Relaxed structures from a DFT study of a free-standing (111) film of 5 cation layers cut from polar orthorhombic (Pca21) ZrO2; polar axis c, with 1 HCl taken up on each face per 46 Å² cell

They can include metastable forms, forms that only their symmetry keeps from distorting, and reference structures, such as a clean host or a free molecule. Many lattices were held, and may come from another functional. Learned potentials proposed many of the starting structures, and made any amorphous part.

A film (2 Cl, 2 H, 40 O and 20 Zr atoms), relaxed in r2SCAN+rVV10:
64
Lattice="7.1749 0 0 3.5716 6.3778 0 0 0 30.8" pbc="T T F"
H 5.736 5.29 7.012
Cl 8.675 5.93 7.307
O 5.691 4.528 7.602
O 0.957 0.343 8.093
O 3.706 2.619 8.347
Zr 3.748 4.93 8.788
O 6.953 2.588 9.026
Zr 1.862 1.799 9.054
Zr 5.246 1.532 9.195
Zr 7.114 4.643 9.221
O 9.067 3.939 9.541
O 3.452 0.308 9.725
O 6.439 0.029 10.148
O 5.138 4.573 10.1
O 1.601 1.56 11.052
O 4.725 2.084 11.052
O 7.25 4.582 11.385
Zr 3.472 0.472 11.921
Zr 7.134 0.25 12.125
Zr 8.858 3.425 12.148
Zr 5.39 3.747 12.105
O 3.369 4.496 12.106
O 6.958 2.283 12.745
O 5.421 5.843 12.73
O 5.178 0.066 12.858
O 2.946 2.048 13.185
O 8.303 4.029 14.02
O 5.149 3.561 14.12
O 7.2 0.198 14.376
Zr 7.045 2.457 14.917
O 3.397 0.099 14.983
Zr 8.947 5.731 15.027
Zr 5.235 5.454 15.146
Zr 3.542 2.266 15.188
O 5.406 1.456 15.72
O 1.577 1.998 15.836
O 3.33 4.292 15.762
O 6.546 4.065 16.17
O 4.731 6.013 17.037
O 8.733 5.6 17.089
O 3.59 2.183 17.386
Zr 3.428 4.468 17.901
O 6.94 2.092 17.982
Zr 5.212 1.067 18.11
Zr 1.74 1.366 18.113
Zr 7.131 4.282 18.138
O 8.949 3.481 18.552
O 5.152 3.929 18.847
O 6.855 6.258 18.756
O 10.211 6.094 19.159
O 4.668 1.566 20.003
O 1.637 1.344 20.174
O 7.183 4.191 20.389
Zr 3.393 0.011 20.916
Zr 5.294 3.345 20.881
O 3.293 3.942 20.935
Zr 10.556 6.338 21.127
Zr 8.71 3.099 21.426
O 5.221 5.429 21.61
O 6.734 1.963 21.667
O 8.721 5.842 21.73
O 3.008 1.58 22.305
H 3.072 1.534 23.263
Cl 8.409 3.526 23.788

A film (2 Cl, 2 H, 40 O and 20 Zr atoms), relaxed in r2SCAN+rVV10:
64
Lattice="7.1749 0 0 3.5716 6.3778 0 0 0 30.6" pbc="T T F"
H 5.738 5.3 7.019
Cl 8.678 5.95 7.312
O 5.693 4.539 7.611
O 0.958 0.355 8.109
O 3.713 2.625 8.36
Zr 3.75 4.939 8.798
O 6.953 2.598 9.045
Zr 1.866 1.81 9.071
Zr 5.252 1.536 9.204
Zr 7.118 4.653 9.226
O 9.069 3.953 9.528
O 3.454 0.315 9.737
O 5.141 4.584 10.111
O 6.441 0.035 10.166
O 1.606 1.572 11.069
O 4.728 2.089 11.062
O 7.257 4.587 11.391
Zr 3.476 0.479 11.932
Zr 7.132 0.254 12.146
Zr 5.398 3.75 12.102
O 3.374 4.499 12.12
Zr 8.86 3.434 12.181
O 6.961 2.29 12.76
O 5.428 5.844 12.753
O 5.178 0.074 12.873
O 2.948 2.052 13.202
O 8.297 4.043 14.04
O 5.154 3.553 14.123
O 7.204 0.208 14.398
Zr 7.038 2.465 14.936
O 3.388 0.112 15.024
Zr 5.237 5.436 15.132
Zr 8.948 5.738 15.075
Zr 3.564 2.283 15.196
O 5.406 1.462 15.733
O 1.585 2.028 15.848
O 3.342 4.296 15.773
O 6.542 4.074 16.186
O 4.72 6.005 17.036
O 8.752 5.586 17.114
O 3.591 2.224 17.402
Zr 3.43 4.479 17.947
Zr 1.765 1.337 17.993
O 6.962 2.098 17.974
Zr 5.216 1.094 18.199
Zr 7.087 4.297 18.181
O 8.941 3.473 18.741
O 6.93 6.29 18.748
O 5.147 3.989 18.851
O 10.13 6.093 19.201
O 1.631 1.208 20.01
O 4.676 1.655 20.085
O 7.153 4.267 20.432
Zr 3.409 0.064 20.954
Zr 8.739 2.984 20.951
O 3.279 4.029 20.996
Zr 5.31 3.408 21.152
Zr 10.547 6.336 21.176
O 6.94 1.994 21.615
O 5.23 5.51 21.593
O 8.695 5.981 21.859
O 2.691 1.636 22.245
H 3.289 2.007 22.926
Cl 4.943 3.146 23.581

A film (2 Cl, 2 H, 40 O and 20 Zr atoms), relaxed in r2SCAN+rVV10:
64
Lattice="7.1749 0 0 3.5716 6.3778 0 0 0 30.9" pbc="T T F"
Cl 8.382 3.305 7.009
H 0.716 0.388 7.128
O 1.029 0.074 7.986
O 8.778 5.896 8.348
O 3.652 2.6 8.574
Zr 3.393 4.846 9.073
Zr 1.824 1.768 9.167
O 6.892 2.508 9.222
Zr 5.195 1.375 9.295
Zr 7.244 4.627 9.329
O 3.314 0.292 9.861
O 5.196 4.539 9.877
O 9.046 3.781 9.994
O 6.594 0.028 10.363
O 1.582 1.537 11.201
O 4.707 2.027 11.186
O 7.215 4.607 11.469
Zr 3.458 0.473 12.054
Zr 5.375 3.732 12.148
O 3.408 4.471 12.151
Zr 7.173 0.277 12.32
Zr 8.856 3.408 12.258
O 6.961 2.303 12.862
O 5.422 5.816 12.865
O 5.185 0.041 12.978
O 2.908 2.046 13.316
O 8.295 4.044 14.136
O 5.144 3.54 14.184
O 7.205 0.209 14.517
Zr 7.04 2.47 15.033
O 3.387 0.102 15.101
Zr 8.937 5.734 15.142
Zr 5.238 5.425 15.244
Zr 3.537 2.267 15.305
O 5.402 1.46 15.836
O 3.339 4.292 15.865
O 1.571 2.028 15.964
O 6.522 4.061 16.283
O 4.729 6.016 17.138
O 8.726 5.593 17.2
O 3.59 2.186 17.5
Zr 3.43 4.47 18.007
O 6.935 2.097 18.101
Zr 5.209 1.065 18.223
Zr 1.736 1.365 18.218
Zr 7.133 4.282 18.256
O 8.951 3.483 18.669
O 6.854 6.259 18.866
O 5.149 3.938 18.96
O 10.209 6.093 19.266
O 4.661 1.572 20.111
O 1.633 1.341 20.283
O 7.182 4.194 20.496
Zr 3.39 0.014 21.027
Zr 5.292 3.347 20.991
O 3.291 3.946 21.055
Zr 10.557 6.337 21.235
Zr 8.707 3.096 21.531
O 5.222 5.43 21.722
O 6.731 1.964 21.772
O 8.719 5.851 21.838
O 3.001 1.581 22.416
H 3.066 1.537 23.374
Cl 8.398 3.53 23.891

A film (2 Cl, 2 H, 40 O and 20 Zr atoms), relaxed in r2SCAN+rVV10:
64
Lattice="7.1749 0 0 3.5716 6.3778 0 0 0 30.7" pbc="T T F"
Cl 8.375 3.306 7.017
H 0.719 0.391 7.143
O 1.033 0.078 8.002
O 8.785 5.9 8.352
O 3.656 2.61 8.583
Zr 3.396 4.854 9.088
Zr 1.827 1.776 9.178
O 6.892 2.516 9.235
Zr 5.198 1.38 9.299
Zr 7.249 4.635 9.333
O 3.317 0.299 9.864
O 5.201 4.545 9.893
O 9.048 3.789 10.001
O 6.593 0.037 10.373
O 1.586 1.544 11.211
O 4.707 2.034 11.189
O 7.221 4.618 11.473
Zr 3.463 0.481 12.061
Zr 5.382 3.739 12.135
O 3.414 4.479 12.153
Zr 7.172 0.286 12.332
Zr 8.859 3.42 12.273
O 6.963 2.314 12.865
O 5.427 5.82 12.878
O 5.187 0.053 12.984
O 2.912 2.055 13.322
O 8.29 4.06 14.142
O 5.148 3.537 14.179
O 7.21 0.221 14.527
Zr 7.035 2.483 15.04
O 3.379 0.117 15.127
Zr 5.239 5.412 15.222
Zr 8.938 5.743 15.179
Zr 3.561 2.288 15.301
O 5.402 1.468 15.837
O 3.35 4.299 15.868
O 1.579 2.056 15.961
O 6.521 4.073 16.286
O 4.72 6.007 17.13
O 8.743 5.581 17.215
O 3.588 2.227 17.504
Zr 3.429 4.483 18.047
Zr 1.758 1.337 18.088
O 6.956 2.102 18.08
Zr 5.211 1.095 18.3
Zr 7.084 4.297 18.289
O 8.939 3.475 18.844
O 6.927 6.291 18.849
O 5.142 3.993 18.954
O 10.126 6.094 19.3
O 1.625 1.207 20.108
O 4.67 1.658 20.184
O 7.147 4.267 20.531
Zr 8.734 2.983 21.05
Zr 3.401 0.065 21.053
O 3.274 4.03 21.099
Zr 5.303 3.408 21.255
Zr 10.541 6.335 21.276
O 6.935 1.994 21.715
O 5.224 5.51 21.695
O 8.688 5.981 21.957
O 2.686 1.636 22.344
H 3.283 2.005 23.027
Cl 4.939 3.144 23.683

A film (2 Cl, 2 H, 40 O and 20 Zr atoms), relaxed in r2SCAN+rVV10:
64
Lattice="7.1749 0 0 3.5716 6.3778 0 0 0 30.9" pbc="T T F"
Cl 3.522 4.575 6.988
H 5.218 5.872 7.596
O 5.626 6.119 8.441
O 6.917 2.365 8.936
O 8.645 5.891 8.881
O 3.396 2.348 9.049
Zr 3.24 4.588 9.429
Zr 5.171 1.435 9.518
Zr 1.56 1.516 9.641
Zr 6.963 4.738 9.686
O 8.732 3.696 10.161
O 5.103 3.989 10.166
O 7.155 0.109 10.355
O 3.21 0.202 10.555
O 5.233 1.642 11.54
O 1.504 1.665 11.696
O 6.966 4.389 11.867
O 3.311 4.439 11.966
Zr 6.968 0.345 12.446
Zr 5.125 3.552 12.446
Zr 8.737 3.55 12.537
Zr 3.352 0.375 12.574
O 5.15 5.846 13.093
O 8.719 5.906 13.091
O 6.9 2.248 13.397
O 3.401 2.266 13.368
O 5.133 3.732 14.549
O 8.746 3.733 14.577
O 3.356 0.102 14.877
O 6.956 0.103 14.859
Zr 6.936 2.422 15.44
Zr 5.126 5.594 15.434
Zr 3.374 2.463 15.466
Zr 8.74 5.634 15.46
O 1.574 1.577 16.023
O 5.147 1.577 16.042
O 6.929 4.324 16.322
O 3.367 4.325 16.351
O 5.1 5.792 17.532
O 8.774 5.809 17.503
O 3.35 2.212 17.808
O 6.957 2.152 17.808
Zr 1.577 1.305 18.326
Zr 6.938 4.51 18.363
Zr 5.136 1.336 18.453
Zr 3.375 4.505 18.453
O 5.19 3.618 18.933
O 8.709 3.669 19.033
O 3.424 0.016 19.205
O 6.871 0.037 19.359
O 1.717 1.478 20.345
O 4.95 1.572 20.544
O 3.399 4.068 20.733
O 6.943 4.363 20.739
Zr 8.712 3.321 21.213
Zr 3.37 0.165 21.26
Zr 6.935 0.248 21.381
Zr 5.261 3.47 21.471
O 5.105 5.71 21.852
O 7.031 2.169 22.02
O 8.76 5.694 21.962
O 2.874 1.939 22.459
H 3.279 2.185 23.305
Cl 4.976 3.482 23.912
